Relaxed structures: Ge/Al0.1875Ga0.8125As on GaAs(110)

Each layer is strained to the substrate's lattice, and an alloy is one quasirandom cell.

A superlattice of the two layers (Al6As32Ga26Ge64), relaxed in r2SCAN:
128
Lattice="7.9917 0 0 0 11.302 0 0 0 31.9835" pbc="T T T"
Ge 0 0.025 1.028
Ge 3.996 0.025 1.028
Ge 1.998 4.267 0.967
Ge 5.994 4.267 0.967
Ge 0 5.676 1.028
Ge 3.996 5.676 1.028
Ge 1.998 9.917 0.967
Ge 5.994 9.917 0.967
Ge 0 1.502 2.986
Ge 3.996 1.502 2.986
Ge 1.998 2.915 3
Ge 5.994 2.915 3
Ge 0 7.152 2.986
Ge 3.996 7.153 2.987
Ge 1.998 8.566 3
Ge 5.994 8.566 3
Ge 0 0.078 4.983
Ge 3.996 0.078 4.984
Ge 1.998 4.316 5.001
Ge 5.994 4.316 5.001
Ge 0 5.729 4.984
Ge 3.996 5.729 4.984
Ge 1.998 9.967 5.001
Ge 5.994 9.967 5.001
Ge 0 1.49 6.984
Ge 3.996 1.49 6.985
Ge 1.998 2.904 6.999
Ge 5.994 2.904 6.999
Ge 0 7.141 6.985
Ge 3.996 7.141 6.984
Ge 1.998 8.555 6.999
Ge 5.994 8.555 6.999
Ge 0 0.079 8.984
Ge 3.996 0.079 8.985
Ge 1.998 4.317 8.997
Ge 5.994 4.317 8.997
Ge 0 5.73 8.984
Ge 3.996 5.731 8.984
Ge 1.998 9.968 8.998
Ge 5.994 9.968 8.998
Ge 0 1.494 10.979
Ge 3.996 1.494 10.981
Ge 1.998 2.907 10.999
Ge 5.994 2.907 10.999
Ge 0 7.143 10.981
Ge 3.996 7.144 10.98
Ge 1.997 8.557 10.999
Ge 5.994 8.557 10.999
Ge 0 0.097 12.98
Ge 3.996 0.09 12.98
Ge 1.999 4.334 12.994
Ge 5.993 4.334 12.994
Ge 0 5.748 12.985
Ge 3.996 5.749 12.982
Ge 1.996 9.983 12.995
Ge 5.996 9.983 12.995
Ge 1.994 2.846 14.944
Ge 5.998 2.846 14.944
Ge 1.999 8.498 14.944
Ge 5.993 8.498 14.944
Ge 0 1.434 15.023
Ge 3.996 1.441 15.013
Ge 0 7.089 15.025
Ge 3.996 7.088 15.023
As 1.998 4.184 17.011
As 5.994 4.184 17.011
Al 0 5.607 16.99
Al 3.996 5.606 16.988
As 2.003 9.84 17.007
As 5.989 9.84 17.007
Al 0 11.258 16.989
Ga 3.996 11.278 16.959
As 0 1.328 19.012
As 3.996 1.325 19.007
Ga 2 2.735 18.999
Ga 5.992 2.735 18.999
As 0 6.982 19.011
As 3.996 6.979 19.012
Ga 2.001 8.393 18.995
Ga 5.991 8.393 18.995
As 1.999 4.166 20.986
As 5.993 4.166 20.986
Ga 0 5.58 21.007
Ga 3.996 5.579 21.008
As 1.998 9.817 20.984
As 5.994 9.817 20.984
Ga 0 11.229 21.007
Ga 3.996 11.227 21.003
As 0 1.339 23
As 3.996 1.337 22.996
Ga 1.998 2.75 22.981
Ga 5.993 2.75 22.981
As 0 6.99 23.001
As 3.996 6.989 23.001
Ga 1.999 8.403 22.979
Ga 5.992 8.403 22.979
As 1.998 4.165 24.977
As 5.994 4.165 24.977
Al 0 5.571 24.992
Al 3.996 5.571 24.992
As 1.996 9.815 24.977
As 5.996 9.815 24.977
Al 0 11.226 24.992
Ga 3.996 11.222 24.99
As 0 1.335 26.989
As 3.996 1.336 26.988
Ga 1.998 2.748 26.973
Ga 5.994 2.748 26.973
As 0 6.987 26.987
As 3.996 6.985 26.989
Ga 1.999 8.401 26.974
Ga 5.992 8.401 26.974
As 1.998 4.154 28.967
As 5.993 4.154 28.967
Ga 0 5.565 28.982
Ga 3.996 5.565 28.983
As 1.998 9.806 28.967
As 5.994 9.806 28.967
Ga 0 11.216 28.983
Ga 3.996 11.214 28.98
As 0 1.37 30.96
As 3.996 1.37 30.958
Ga 1.998 2.802 31.008
Ga 5.994 2.802 31.008
As 0 7.021 30.959
As 3.996 7.021 30.96
Ga 1.998 8.453 31.007
Ga 5.994 8.453 31.007
